Relaxed structures from a DFT study of these cases:
- an O vacancy with added H near the interface of amorphous HfO2 on amorphous InGaZnO4
- an O vacancy near the interface of amorphous HfO2 on amorphous InGaZnO4

They can include metastable forms and reference structures, such as a clean host or a free molecule. Learned potentials proposed many of the starting structures, and made any amorphous part.

A periodic cell (Ga20HHf40In20O159Zn20, charge +3), relaxed in r2SCAN:
260
Lattice="11 0 0 0 11 0 0 0 26.3517" pbc="T T T"
O 7.87 1.026 0.046
O 5.987 8.399 0.035
In 1.658 9.318 0.246
O 4.253 5.729 0.39
O 5.163 0.084 0.474
Ga 0.865 4.322 0.74
O 3.376 8.278 0.701
O 10.297 5.53 0.782
In 9.482 2.163 0.941
Zn 5.239 2.056 1.016
O 0.174 7.943 1.097
Zn 6.965 7.482 1.512
O 7.567 9.756 1.518
O 7.144 5.402 1.659
In 4.833 9.563 1.855
In 9.659 9.575 1.87
O 0.721 10.296 1.854
In 1.871 1.04 1.968
O 0.771 2.856 2.021
O 1.797 5.385 1.986
Zn 7.252 0.576 2.101
O 3.66 2.146 2.205
Ga 8.964 5.494 2.2
O 8.773 7.446 2.237
In 3.609 6.581 2.262
O 6.646 2.411 2.35
Ga 0.636 6.801 2.481
O 9.253 0.803 2.627
O 9.212 3.645 2.647
O 5.358 7.724 2.744
O 3.192 10.444 2.849
Zn 2.93 3.746 2.932
Zn 6.186 4.198 2.908
O 1.966 7.837 3.144
O 4.489 4.87 3.447
O 5.833 10.852 3.414
O 10.425 5.932 3.595
Ga 1.601 9.618 3.596
Zn 4.227 0.937 3.735
In 0.089 3.867 3.811
Zn 8.134 2.461 3.891
O 10.312 9.283 3.921
O 1.21 0.613 4.105
O 7.657 5.979 4.504
In 9.11 7.594 4.5
In 10.18 0.37 4.608
O 1.981 4.025 4.607
In 5.792 7.19 4.734
O 3.675 6.829 4.923
Ga 6.827 10.38 4.863
O 6.739 3.283 5.03
O 7.289 8.653 4.97
O 8.156 0.695 5.221
O 10.181 2.639 5.197
O 3.726 1.739 5.403
O 2.054 9.434 5.45
In 3.651 4.816 5.563
Ga 7.258 4.82 5.886
In 2.016 0.622 6.106
Zn 5.41 2.168 6.091
Ga 2.999 8.008 6.122
O 5.635 5.619 6.31
O 5.977 0.089 6.352
O 9.92 7.514 6.454
O 10.953 10.748 6.503
O 4.756 8.466 6.713
Zn 0.386 8.8 6.76
Ga 10.635 3.055 6.944
Ga 7.737 0.985 7.088
O 0.076 4.767 7.428
O 8.335 4.897 7.386
O 1.828 7.432 7.403
Ga 4.874 10.132 7.483
O 0.996 1.923 7.624
O 3.291 4.495 7.59
Ga 9.766 6.1 7.568
O 6.464 2.256 7.713
Zn 5.554 6.966 7.726
O 3.147 10.732 7.716
O 9.193 2.168 7.766
Zn 1.747 5.608 8.076
O 8.459 10.607 8.081
In 10.401 0.403 8.453
O 7.21 7.261 8.677
O 0.599 9.547 8.836
In 7.815 3.465 8.919
O 5.745 10.39 9.068
Zn 2.042 2.257 9.168
In 7.583 9.178 9.245
Ga 2.382 9.982 9.25
Ga 4.205 4.516 9.274
O 4.545 6.415 9.278
O 10.273 6.678 9.316
Zn 5.527 1.389 9.433
O 3.95 2.659 9.549
O 3.657 8.874 9.967
O 6.12 4.45 10.063
O 2.422 5.385 10.126
Ga 10.915 8.328 10.054
O 2.191 0.445 10.305
O 7.205 1.947 10.278
O 10.104 0.944 10.435
In 6.365 6.573 10.535
Ga 3.178 7.127 10.537
O 9.051 3.959 10.574
O 9.298 9.044 10.608
Ga 9.671 5.679 10.755
O 1.37 2.73 10.972
Ga 4.943 9.843 11.037
O 1.406 7.893 11.072
O 6.522 8.765 11.102
O 5.117 0.662 11.324
In 8.308 0.617 11.352
Zn 0.668 0.605 11.548
In 3.432 1.81 11.562
Ga 1.747 4.391 11.635
O 8.219 6.408 11.611
Zn 6.771 3.317 11.7
O 0.02 5.19 11.912
O 4.59 6.714 11.908
O 3.551 3.888 12.135
In 9.883 3.21 12.407
In 8.591 8.433 12.53
O 0.359 9.981 12.611
O 4.22 9.379 12.706
O 7.943 2.155 12.901
Ga 4.517 5.18 12.893
Ga 1.082 8.329 12.939
O 8.201 10.51 13.075
O 10.808 1.574 13.23
O 6.245 4.492 13.23
O 10.419 7.479 13.348
Zn 5.515 8.178 13.336
O 2.728 1.035 13.364
O 2.036 6.687 13.452
O 1.255 3.941 13.583
Zn 7.833 5.787 13.633
O 7.217 7.596 13.803
Zn 10.247 10.729 13.928
O 9.421 4.582 14.005
Hf 0.249 5.718 14.089
Zn 3.315 10.3 14.072
Hf 1.467 2.139 14.424
Hf 7.501 1.002 14.639
O 4.282 5.45 14.745
O 1.905 8.846 14.737
O 5.703 2.287 15.136
Hf 3.015 7.084 15.241
O 4.735 8.162 15.238
Hf 5.746 4.253 15.401
O 9.032 10.921 15.464
O 0.742 0.371 15.556
O 8.482 2.406 15.742
O 7.394 5.345 15.705
O 6.131 10.853 15.676
O 2.922 2.597 15.86
O 0.142 2.88 15.911
O 1.692 5.604 15.853
O 10.25 6.043 15.908
O 3.466 10.655 16.02
Hf 9.305 4.276 16.205
Hf 4.52 1.255 16.494
Hf 10.087 1.22 16.61
Hf 5.773 9.089 16.634
Hf 1.394 9.753 16.622
O 7.54 8.141 16.679
O 10.877 8.333 17.022
O 2.474 7.832 17.136
Hf 1.78 3.394 17.441
O 5.594 4.433 17.419
Hf 0.642 6.467 17.407
Hf 6.976 6.311 17.605
O 10.892 4.325 17.725
O 5.247 7.358 17.864
Hf 9.084 8.926 17.922
O 10.445 10.646 17.853
O 5.932 1.433 18.017
O 8.372 4.739 17.959
O 9.313 2.024 18.324
O 3.53 2.282 18.27
O 2.292 10.268 18.304
O 5.058 9.883 18.45
O 1.063 1.89 18.473
O 7.901 10.427 18.509
O 2.148 5.185 18.587
O 8.128 7.319 18.938
Hf 5.444 3.105 19.04
Hf 3.511 8.501 19.007
O 10.606 6.247 19.203
Hf 9.712 3.846 19.364
H 3.653 4.881 19.497
Hf 2.518 0.881 19.58
Hf 6.255 0.024 19.714
Hf 9.617 0.485 19.66
O 1.637 7.861 19.68
O 9.924 9 19.87
O 7.072 3.192 20.094
O 4.343 4.607 20.15
O 4.841 1.48 20.431
Hf 1.269 5.83 20.365
O 0.556 0.248 20.549
O 0.444 4.035 20.636
Hf 9.237 7.017 20.629
O 3.05 10.013 20.573
O 8.822 5.046 20.718
O 4.17 7.6 20.681
O 9.753 2.219 20.784
O 7.996 0.228 20.876
Hf 0.766 9.204 21.015
O 2.405 2.108 21.279
O 5.941 9.836 21.389
O 0.042 7.12 21.689
Hf 0.468 2.257 21.847
Hf 7.587 3.863 21.939
Hf 4.416 5.925 21.913
O 7.954 7.816 21.916
O 6.334 5.442 22.026
O 2.333 5.943 22.032
Hf 4.096 9.273 22.282
Hf 4.201 2.199 22.39
Hf 7.899 9.811 22.394
O 2.022 8.728 22.547
O 10.053 9.647 22.457
O 4.063 0.228 22.86
O 6.197 2.578 22.875
O 4.029 4.202 23.074
O 8.491 5.314 23.242
O 4.984 7.501 23.16
O 8.779 2.778 23.294
O 0.67 0.804 23.412
O 0.463 3.376 23.516
Hf 1.344 7.043 23.491
Hf 7.123 6.793 23.619
O 8.497 0.113 23.983
O 7.195 8.841 24.06
O 3.313 2.085 24.329
Hf 9.744 4.236 24.402
Hf 10.383 10.432 24.357
O 10.848 6.063 24.492
O 3.812 9.291 24.545
O 6.094 0.336 24.551
Hf 7.331 1.975 24.585
O 2.841 6.36 24.604
O 5.726 5.769 24.793
O 0.55 8.624 24.854
Hf 4.113 0.216 24.976
Hf 1.228 1.998 25.027
Hf 3.977 4.315 25.142
O 8.2 6.636 25.441
Hf 4.434 7.419 25.404
O 5.534 3.088 25.732
O 8.242 3.569 25.674
Hf 7.247 10.025 25.79
O 10.788 0.748 25.867
Hf 10.008 7.265 25.903
O 9.277 9.301 25.894
O 10.769 3.234 25.965
O 2.24 3.694 25.984
O 2.357 0.409 26.151
Zn 6.862 4.88 26.175

A periodic cell (Ga20HHf40In20O159Zn20, charge +3), relaxed in r2SCAN:
260
Lattice="11 0 0 0 11 0 0 0 26.3517" pbc="T T T"
O 7.873 1.041 0.019
O 6.068 8.373 0.029
In 1.694 9.318 0.261
O 4.337 5.719 0.402
O 5.152 0.083 0.462
Ga 0.818 4.347 0.727
O 3.43 8.28 0.668
O 10.304 5.583 0.844
In 9.489 2.181 0.932
Zn 5.211 2.042 1.018
O 0.2 7.955 1.105
O 7.582 9.787 1.502
Zn 6.966 7.53 1.589
O 7.15 5.446 1.678
O 0.712 10.305 1.847
In 4.818 9.588 1.853
In 9.662 9.591 1.88
In 1.848 1.054 1.954
O 0.712 2.852 1.985
O 1.812 5.385 1.966
Zn 7.246 0.601 2.071
O 3.635 2.159 2.202
Ga 8.962 5.524 2.239
In 3.625 6.599 2.233
O 6.643 2.438 2.311
O 8.784 7.484 2.26
Ga 0.645 6.794 2.484
O 9.242 0.832 2.635
O 9.199 3.67 2.661
O 5.35 7.762 2.764
O 3.175 10.456 2.841
Zn 2.931 3.782 2.9
Zn 6.192 4.21 2.921
O 1.982 7.848 3.121
O 4.491 4.891 3.436
O 5.826 10.884 3.398
O 10.437 5.948 3.62
Ga 1.588 9.623 3.6
Zn 4.2 0.946 3.736
In 0.085 3.866 3.808
Zn 8.132 2.453 3.873
O 10.336 9.302 3.929
O 1.214 0.622 4.109
O 7.666 6.006 4.502
In 9.124 7.619 4.521
In 10.186 0.39 4.617
O 1.984 4.029 4.58
In 5.787 7.213 4.752
Ga 6.83 10.404 4.84
O 3.669 6.83 4.932
O 6.734 3.3 4.998
O 7.295 8.677 4.955
O 8.161 0.709 5.22
O 10.195 2.64 5.205
O 3.719 1.742 5.409
O 2.058 9.435 5.453
In 3.651 4.815 5.551
Ga 7.265 4.828 5.868
In 2.02 0.619 6.12
Zn 5.411 2.177 6.08
Ga 3.005 8.011 6.131
O 5.976 0.106 6.327
O 5.641 5.62 6.3
O 9.929 7.532 6.471
O 10.962 10.754 6.511
O 4.774 8.469 6.697
Zn 0.404 8.81 6.779
Ga 10.638 3.057 6.954
Ga 7.738 0.992 7.088
O 0.088 4.772 7.415
O 8.341 4.901 7.368
O 1.842 7.435 7.421
Ga 4.895 10.138 7.467
O 1 1.926 7.641
O 3.301 4.471 7.579
Ga 9.774 6.099 7.564
O 6.463 2.265 7.696
Zn 5.569 6.962 7.72
O 3.161 10.712 7.729
O 9.194 2.175 7.775
Zn 1.762 5.599 8.069
O 8.47 10.616 8.078
In 10.409 0.407 8.461
O 7.207 7.257 8.691
In 7.791 3.48 8.905
O 0.636 9.564 8.85
O 5.769 10.396 9.039
Zn 2.039 2.264 9.19
O 4.518 6.438 9.243
In 7.575 9.183 9.231
Ga 4.21 4.52 9.265
O 10.275 6.673 9.309
Ga 2.426 9.992 9.289
Zn 5.5 1.346 9.444
O 3.953 2.653 9.581
O 6.103 4.474 10.047
Ga 10.926 8.323 10.032
O 2.435 5.353 10.109
O 3.668 8.905 10.107
O 2.195 0.464 10.321
O 7.155 1.974 10.268
O 10.091 0.956 10.443
O 9.052 3.965 10.548
Ga 3.179 7.108 10.535
In 6.332 6.596 10.552
O 9.312 9.04 10.579
Ga 9.67 5.684 10.753
O 1.337 2.73 10.991
O 1.405 7.864 11.052
O 6.559 8.764 11.11
Ga 4.966 9.774 11.215
In 8.269 0.633 11.312
O 5.104 0.606 11.37
Zn 0.662 0.594 11.548
In 3.441 1.81 11.584
Ga 1.754 4.388 11.63
O 8.206 6.393 11.61
Zn 6.752 3.345 11.696
O 0.04 5.196 11.893
O 4.562 6.702 11.865
O 3.529 3.884 12.185
In 9.914 3.188 12.343
In 8.568 8.422 12.479
O 0.392 9.969 12.615
O 7.918 2.154 12.871
Ga 4.487 5.22 12.904
Ga 1.091 8.304 12.919
O 4.359 9.346 12.943
O 8.143 10.498 13.008
O 10.773 1.547 13.221
O 6.215 4.499 13.228
O 10.423 7.476 13.313
O 2.69 1.022 13.362
O 2.078 6.706 13.453
O 1.218 3.92 13.61
Zn 7.841 5.757 13.618
Zn 5.639 8.307 13.793
O 9.441 4.554 13.948
O 7.312 7.584 13.863
Zn 10.196 10.692 13.879
Hf 0.281 5.741 14.068
Zn 3.251 10.319 14.12
Hf 1.415 2.114 14.431
Hf 7.413 0.982 14.565
O 4.31 5.503 14.761
O 1.91 8.834 14.769
O 5.639 2.265 15.094
Hf 3.058 7.149 15.304
Hf 5.728 4.232 15.396
O 8.918 10.868 15.373
O 0.636 0.313 15.539
O 8.406 2.355 15.691
O 7.416 5.246 15.665
O 4.852 8.117 15.651
O 6.056 10.801 15.668
O 1.714 5.687 15.835
O 2.864 2.615 15.853
O 0.068 2.786 15.921
O 10.252 6.005 15.865
O 3.292 10.72 16.049
Hf 9.348 4.194 16.088
Hf 9.955 1.129 16.539
Hf 4.454 1.237 16.469
Hf 1.342 9.744 16.646
O 7.643 7.92 16.743
Hf 6.051 9.208 16.93
O 10.849 8.275 17.08
O 2.468 7.86 17.204
O 5.614 4.438 17.445
Hf 0.616 6.413 17.412
Hf 1.762 3.37 17.47
O 10.918 4.343 17.633
Hf 7.148 6.132 17.621
O 10.331 10.6 17.819
O 8.447 4.598 17.864
O 5.82 1.387 17.983
Hf 9.091 8.759 18.084
O 3.462 2.271 18.239
O 9.309 1.952 18.299
O 5.448 7.305 18.257
O 7.552 10.096 18.278
O 2.155 10.318 18.36
O 4.949 9.895 18.534
O 2.097 5.165 18.552
O 0.995 2.018 18.683
Hf 5.23 3.109 19.071
O 8.197 7.13 19.07
Hf 3.361 8.606 19.076
H 5.581 7.436 19.216
Hf 9.838 3.737 19.278
O 10.586 6.168 19.288
Hf 6.267 0.182 19.703
Hf 9.796 0.449 19.672
Hf 2.522 0.888 19.691
O 1.57 7.837 19.741
O 9.938 9.117 19.911
O 6.84 2.587 20.142
O 4.555 1.349 20.371
O 8.545 4.75 20.405
Hf 1.344 5.804 20.354
O 4.458 4.304 20.469
O 4.204 7.589 20.648
O 2.982 9.983 20.623
O 8.096 0.089 20.693
O 0.584 0.235 20.656
O 0.36 4.097 20.726
O 9.727 2.197 20.788
Hf 9.214 6.611 20.875
Hf 0.696 9.155 21.118
O 2.315 2.178 21.333
O 5.955 9.944 21.413
Hf 7.502 3.632 21.771
Hf 4.466 5.803 21.849
O 0.059 7.072 21.753
O 7.92 7.829 21.791
Hf 0.405 2.31 21.908
O 2.395 5.926 22.039
O 6.43 5.329 22.11
Hf 4.137 9.264 22.293
Hf 7.907 9.783 22.329
Hf 4.125 2.259 22.37
O 10.074 9.603 22.514
O 2.057 8.699 22.594
O 4.011 0.249 22.849
O 8.842 5.528 22.782
O 6.128 2.48 22.853
O 5.054 7.467 23.118
O 4.048 4.237 23.167
O 8.665 2.904 23.273
O 0.608 0.84 23.44
O 0.377 3.43 23.545
Hf 7.21 6.749 23.527
Hf 1.425 7.005 23.507
O 8.489 0.13 23.933
O 7.274 8.783 24.031
O 3.245 2.106 24.304
Hf 9.625 4.421 24.387
Hf 10.357 10.449 24.383
O 3.906 9.289 24.514
O 6.084 0.319 24.552
Hf 7.276 2.002 24.592
O 0.005 6.037 24.596
O 2.914 6.345 24.648
O 5.83 5.81 24.805
Hf 4.09 0.243 24.938
O 0.566 8.631 24.877
Hf 1.162 2.054 25.03
Hf 3.945 4.339 25.189
O 8.436 6.346 25.188
Hf 4.535 7.424 25.349
O 8.171 3.618 25.631
O 5.505 3.062 25.72
Hf 7.241 10.024 25.762
O 10.751 0.791 25.898
O 10.689 3.321 25.928
Hf 10.083 7.285 25.892
O 9.259 9.265 25.876
O 2.211 3.7 26.006
O 2.34 0.403 26.131
Zn 6.783 4.859 26.239

A periodic cell (Ga20HHf40In20O159Zn20, charge +3), relaxed in r2SCAN:
260
Lattice="11 0 0 0 11 0 0 0 26.3517" pbc="T T T"
O 7.907 1.056 0.037
O 5.995 8.464 0.062
In 1.642 9.375 0.245
O 5.153 0.147 0.509
O 4.302 5.81 0.48
O 3.366 8.337 0.721
Ga 0.844 4.349 0.762
O 10.304 5.596 0.822
In 9.503 2.186 0.969
Zn 5.224 2.092 1.052
O 0.144 8.008 1.099
O 7.603 9.795 1.501
Zn 6.971 7.579 1.568
O 7.158 5.483 1.669
In 4.805 9.619 1.863
In 9.667 9.613 1.897
O 0.713 10.343 1.871
In 1.869 1.079 1.998
O 0.731 2.876 2.037
O 1.796 5.417 1.995
Zn 7.245 0.609 2.078
O 3.651 2.189 2.244
Ga 8.963 5.545 2.243
In 3.595 6.649 2.329
O 8.774 7.503 2.302
O 6.651 2.453 2.358
Ga 0.61 6.827 2.458
O 9.238 0.843 2.655
O 9.2 3.691 2.669
Zn 6.175 4.252 2.846
O 5.354 7.794 2.779
Zn 2.923 3.805 2.932
O 3.176 10.477 2.89
O 1.931 7.869 3.148
O 5.838 10.896 3.413
O 4.499 4.902 3.457
O 10.429 5.968 3.619
Ga 1.566 9.649 3.618
Zn 4.221 0.967 3.764
In 0.081 3.901 3.834
Zn 8.108 2.494 3.892
O 10.335 9.326 3.95
O 1.202 0.649 4.133
O 7.662 6.009 4.529
In 9.119 7.633 4.53
In 10.171 0.415 4.633
O 1.98 4.062 4.612
In 5.801 7.222 4.755
O 3.67 6.851 4.91
Ga 6.823 10.412 4.864
O 7.295 8.689 4.991
O 6.736 3.289 5.066
O 8.148 0.719 5.242
O 10.177 2.666 5.215
O 3.714 1.761 5.432
O 2.04 9.45 5.47
In 3.661 4.831 5.565
Ga 7.251 4.835 5.893
In 2.009 0.639 6.129
Zn 5.402 2.189 6.107
Ga 2.991 8.02 6.12
O 5.627 5.64 6.314
O 5.963 0.103 6.358
O 9.914 7.538 6.485
O 10.945 10.771 6.522
O 4.749 8.474 6.716
Zn 0.387 8.822 6.771
Ga 10.622 3.068 6.962
Ga 7.723 0.997 7.102
O 0.067 4.781 7.433
O 8.322 4.904 7.401
O 1.833 7.437 7.411
Ga 4.867 10.141 7.488
O 0.983 1.94 7.644
O 3.293 4.5 7.592
Ga 9.751 6.107 7.578
O 6.444 2.259 7.736
Zn 5.539 6.974 7.737
O 3.14 10.737 7.737
O 9.182 2.179 7.783
Zn 1.744 5.61 8.065
O 8.448 10.62 8.094
In 10.391 0.413 8.47
O 7.2 7.255 8.684
O 0.594 9.551 8.838
In 7.797 3.467 8.927
O 5.735 10.384 9.077
Zn 2.011 2.267 9.195
In 7.572 9.175 9.236
Ga 4.186 4.518 9.283
O 4.534 6.418 9.285
O 10.257 6.665 9.328
Ga 2.378 9.983 9.269
Zn 5.501 1.383 9.445
O 3.925 2.662 9.574
Ga 10.898 8.323 10.037
O 3.647 8.883 10.012
O 6.101 4.447 10.096
O 2.423 5.373 10.137
O 2.156 0.445 10.321
O 7.188 1.931 10.272
O 10.091 0.943 10.456
In 6.354 6.579 10.548
Ga 3.168 7.122 10.542
O 9.032 3.941 10.592
O 9.286 9.037 10.596
Ga 9.661 5.659 10.763
O 1.331 2.734 10.993
O 1.39 7.887 11.046
O 6.535 8.756 11.103
Ga 4.957 9.827 11.067
O 5.086 0.655 11.338
In 8.287 0.605 11.35
Zn 0.644 0.565 11.578
In 3.397 1.802 11.574
Ga 1.727 4.393 11.648
O 8.208 6.384 11.621
Zn 6.766 3.298 11.693
O 0.008 5.174 11.922
O 4.585 6.723 11.907
O 3.508 3.872 12.182
In 9.893 3.173 12.405
In 8.583 8.413 12.513
O 0.301 9.93 12.605
O 4.287 9.376 12.762
O 7.895 2.134 12.906
Ga 4.458 5.203 12.877
Ga 1.065 8.287 12.911
O 8.13 10.477 13.052
O 6.195 4.468 13.249
O 10.764 1.521 13.253
O 2.658 1.012 13.353
O 2.05 6.649 13.376
O 10.404 7.452 13.36
Zn 5.56 8.214 13.476
O 1.19 3.884 13.621
Zn 7.879 5.762 13.659
O 7.25 7.549 13.823
O 9.404 4.533 14.014
Zn 10.217 10.673 13.951
Hf 0.242 5.704 14.103
Zn 3.33 10.316 14.065
Hf 1.418 2.095 14.466
Hf 7.429 0.924 14.612
O 4.259 5.433 14.747
O 1.927 8.822 14.678
O 5.645 2.242 15.164
Hf 3.049 7.119 15.181
Hf 5.727 4.198 15.273
O 4.798 8.151 15.351
O 8.927 10.824 15.44
O 0.62 0.278 15.577
O 8.416 2.318 15.741
O 1.659 5.702 15.749
O 6.037 10.796 15.658
O 7.358 5.163 15.763
O 2.874 2.562 15.898
O 10.206 5.968 15.925
O 0.074 2.76 15.952
O 3.308 10.704 15.993
Hf 9.316 4.171 16.22
Hf 4.503 1.172 16.54
Hf 9.96 1.131 16.6
O 7.69 7.868 16.627
Hf 1.443 9.707 16.581
Hf 6 9.04 16.769
O 10.911 8.288 17.01
O 2.535 7.793 17.105
Hf 0.649 6.387 17.389
Hf 1.764 3.254 17.528
O 5.365 4.491 17.542
Hf 7.085 6.236 17.648
O 10.93 4.283 17.681
H 4.569 5.028 17.726
O 5.38 7.322 17.933
O 10.225 10.607 17.913
O 5.946 1.369 18.049
O 8.411 4.648 17.985
Hf 9.116 8.797 17.954
O 7.465 9.961 18.158
O 9.364 2.026 18.348
O 3.509 2.129 18.286
O 2.186 10.198 18.332
O 2.204 5.096 18.426
O 4.879 9.838 18.363
O 1.039 1.811 18.648
Hf 3.49 8.327 18.934
O 8.214 7.202 18.993
Hf 5.353 2.934 19.284
O 10.715 6.114 19.254
Hf 9.853 3.862 19.395
Hf 2.583 0.735 19.644
O 1.554 7.852 19.569
Hf 6.231 10.858 19.591
Hf 9.83 0.543 19.717
O 9.949 8.912 19.872
O 7.089 3.124 20.121
O 3.752 6.763 20.232
Hf 1.575 5.856 20.304
O 4.818 1.256 20.407
O 8.073 0.049 20.594
O 0.657 0.143 20.608
O 0.618 4.052 20.609
O 3.163 9.787 20.558
O 8.886 4.98 20.744
Hf 9.356 6.938 20.675
O 9.858 2.24 20.83
O 4.378 3.914 20.768
Hf 0.792 9.111 21.026
O 2.435 1.982 21.315
O 5.959 9.739 21.33
O 0.143 7.123 21.692
Hf 0.567 2.353 21.884
Hf 7.579 3.873 21.934
Hf 4.375 5.711 21.897
O 8.043 7.81 21.91
O 6.365 5.487 22.01
O 2.285 5.782 22.18
Hf 7.934 9.797 22.327
Hf 4.206 2.344 22.377
Hf 4.128 9.367 22.383
O 10.072 9.656 22.434
O 2.086 8.695 22.564
O 4.149 0.286 22.87
O 6.207 2.598 22.894
O 4.901 7.485 22.981
O 8.491 5.352 23.239
O 8.776 2.808 23.306
O 4.053 4.24 23.302
O 0.656 0.856 23.428
O 0.488 3.44 23.547
Hf 1.384 7.016 23.519
Hf 7.093 6.826 23.551
O 8.483 0.117 23.915
O 7.108 8.877 23.986
O 3.241 2.075 24.291
Hf 10.377 10.472 24.332
Hf 9.737 4.27 24.397
O 10.848 6.091 24.505
O 6.106 0.386 24.597
Hf 7.315 2.035 24.614
O 3.862 9.355 24.569
O 2.833 6.422 24.733
O 5.721 5.88 24.821
O 0.552 8.67 24.853
Hf 4.125 0.31 24.988
Hf 1.228 2.02 25.051
Hf 3.997 4.392 25.309
O 8.201 6.691 25.415
Hf 4.435 7.49 25.433
O 5.508 3.08 25.747
O 8.22 3.641 25.673
O 9.255 9.323 25.83
Hf 7.258 10.049 25.759
O 10.787 0.76 25.877
Hf 10.011 7.32 25.882
O 10.751 3.275 25.976
O 2.25 3.696 26.058
Zn 6.977 5.075 26.147
O 2.365 0.45 26.182
